Relaxed structures from a DFT study of CH3OH adsorbed on Ir(111) precovered with 1.9 (EtCp) per nm²

They can include metastable forms and reference structures, such as a clean host or a free molecule. Learned potentials proposed many of the starting structures, and made any amorphous part.

A slab (C22H31Ir150O), relaxed in rev-vdW-DF2 with the first 100 atoms held:
204
Lattice="13.643 0 0 -6.8215 11.8152 0 0 0 30" pbc="T T F"
Ir 1.364 0.788 6
Ir 4.093 0.788 6
Ir 6.821 0.788 6
Ir 9.55 0.788 6
Ir 12.279 0.788 6
Ir 0 3.151 6
Ir 2.729 3.151 6
Ir 5.457 3.151 6
Ir 8.186 3.151 6
Ir 10.914 3.151 6
Ir -1.364 5.514 6
Ir 1.364 5.514 6
Ir 4.093 5.514 6
Ir 6.822 5.514 6
Ir 9.55 5.514 6
Ir -2.729 7.877 6
Ir 0 7.877 6
Ir 2.729 7.877 6
Ir 5.457 7.877 6
Ir 8.186 7.877 6
Ir -4.093 10.24 6
Ir -1.364 10.24 6
Ir 1.364 10.24 6
Ir 4.093 10.24 6
Ir 6.822 10.24 6
Ir 0 0 8.228
Ir 2.729 0 8.228
Ir 5.457 0 8.228
Ir 8.186 0 8.228
Ir 10.914 0 8.228
Ir -1.364 2.363 8.228
Ir 1.364 2.363 8.228
Ir 4.093 2.363 8.228
Ir 6.822 2.363 8.228
Ir 9.55 2.363 8.228
Ir -2.729 4.726 8.228
Ir 0 4.726 8.228
Ir 2.729 4.726 8.228
Ir 5.457 4.726 8.228
Ir 8.186 4.726 8.228
Ir -4.093 7.089 8.228
Ir -1.364 7.089 8.228
Ir 1.364 7.089 8.228
Ir 4.093 7.089 8.228
Ir 6.821 7.089 8.228
Ir -5.457 9.452 8.228
Ir -2.729 9.452 8.228
Ir 0 9.452 8.228
Ir 2.729 9.452 8.228
Ir 5.457 9.452 8.228
Ir 0 1.575 10.456
Ir 2.729 1.575 10.456
Ir 5.457 1.575 10.456
Ir 8.186 1.575 10.456
Ir 10.914 1.575 10.456
Ir -1.364 3.938 10.456
Ir 1.364 3.938 10.456
Ir 4.093 3.938 10.456
Ir 6.822 3.938 10.456
Ir 9.55 3.938 10.456
Ir -2.729 6.301 10.456
Ir 0 6.301 10.456
Ir 2.729 6.301 10.456
Ir 5.457 6.301 10.456
Ir 8.186 6.301 10.456
Ir -4.093 8.665 10.456
Ir -1.364 8.665 10.456
Ir 1.364 8.665 10.456
Ir 4.093 8.665 10.456
Ir 6.821 8.665 10.456
Ir -5.457 11.027 10.456
Ir -2.729 11.027 10.456
Ir 0 11.027 10.456
Ir 2.729 11.027 10.456
Ir 5.457 11.027 10.456
Ir 1.364 0.788 12.684
Ir 4.093 0.788 12.684
Ir 6.821 0.788 12.684
Ir 9.55 0.788 12.684
Ir 12.279 0.788 12.684
Ir 0 3.151 12.684
Ir 2.729 3.151 12.684
Ir 5.457 3.151 12.684
Ir 8.186 3.151 12.684
Ir 10.914 3.151 12.684
Ir -1.364 5.514 12.684
Ir 1.364 5.514 12.684
Ir 4.093 5.514 12.684
Ir 6.822 5.514 12.684
Ir 9.55 5.514 12.684
Ir -2.729 7.877 12.684
Ir 0 7.877 12.684
Ir 2.729 7.877 12.684
Ir 5.457 7.877 12.684
Ir 8.186 7.877 12.684
Ir -4.093 10.24 12.684
Ir -1.364 10.24 12.684
Ir 1.364 10.24 12.684
Ir 4.093 10.24 12.684
Ir 6.822 10.24 12.684
Ir 8.186 0.005 14.906
Ir 10.916 0.02 14.912
Ir 1.366 2.362 14.893
Ir 4.099 2.364 14.894
Ir 6.831 2.36 14.904
Ir 9.553 2.366 14.914
Ir 12.261 2.356 14.898
Ir -0.002 4.726 14.892
Ir 2.737 4.745 14.897
Ir 5.46 4.741 14.907
Ir 8.196 4.726 14.909
Ir 10.899 4.718 14.911
Ir -4.09 7.093 14.901
Ir -1.362 7.105 14.913
Ir 1.373 7.083 14.904
Ir 4.096 7.085 14.918
Ir 6.805 7.077 14.919
Ir -5.448 9.447 14.9
Ir -0.011 9.447 14.906
Ir 2.733 9.447 14.901
Ir 5.45 9.446 14.905
Ir -2.722 9.452 14.916
Ir -4.07 11.803 14.912
Ir -1.37 11.803 14.898
Ir 6.819 11.813 14.89
Ir -1.33 3.945 17.048
Ir 4.096 3.904 17.047
Ir 1.355 8.67 17.045
Ir -5.482 11.047 17.049
Ir 0.019 11.038 17.049
Ir 0.012 1.568 17.067
Ir 2.728 1.598 17.072
Ir 5.451 1.591 17.068
Ir 1.348 3.922 17.067
Ir 6.804 3.944 17.05
Ir -2.727 6.289 17.055
Ir -0.003 6.278 17.067
Ir 8.194 6.307 17.069
Ir 6.84 8.684 17.057
Ir 2.725 11.004 17.053
Ir 5.476 11.032 17.072
Ir 8.172 1.548 17.158
Ir 9.539 3.958 17.25
Ir 2.7 6.29 17.249
Ir -4.113 8.665 17.156
Ir 4.1 8.685 17.162
Ir 10.937 1.549 17.326
Ir 5.489 6.305 17.327
Ir -1.349 8.647 17.269
Ir -2.748 11.063 17.307
C 8.697 1.845 19.198
C 4.068 8.066 19.2
C -3.58 8.961 19.197
C 11.008 2.45 19.338
C 8.82 3.331 19.25
C 10.207 3.704 19.302
C 3.275 5.803 19.303
C 4.762 5.781 19.334
C 2.865 7.18 19.256
C -2.207 8.37 19.265
C -1.232 9.427 19.308
C -3.383 10.45 19.343
C -1.967 10.722 19.332
C 10.107 1.324 19.355
H 0.417 3.713 19.427
C 5.25 7.14 19.355
H 2.872 1.456 19.489
H 5.473 11.214 19.539
H 8.009 3.956 19.624
H 8.025 6.289 19.568
H 1.909 7.539 19.642
H -5.395 11.165 19.583
H 10.578 4.632 19.738
H 2.678 4.991 19.724
H -2.035 7.369 19.665
H 6.865 8.516 19.679
H -0.235 9.332 19.74
H 2.963 11.045 19.7
H 7.935 1.388 19.845
H 12.005 2.436 19.782
H 5.295 4.936 19.772
H -4.341 8.514 19.847
H -1.521 11.617 19.768
H 0.061 5.853 19.88
H 4.06 8.948 19.852
C -4.42 11.234 20.114
C 10.321 0.075 20.179
C 6.421 7.628 20.176
C 2.72 0.873 20.421
O 0.544 3.875 20.395
C 7.502 6.606 20.493
C 4.944 11.506 20.469
C -0.04 5.133 20.716
H 12.33 0.52 20.921
H 3.637 0.974 21.023
H 1.893 1.354 20.962
H -1.116 5.038 20.958
H 7.083 5.709 20.975
H 9.795 0.257 21.139
H 5.989 8.005 21.125
H -4.571 10.684 21.066
H 8.253 7.029 21.178
H 4.988 10.652 21.162
H 0.481 5.531 21.599
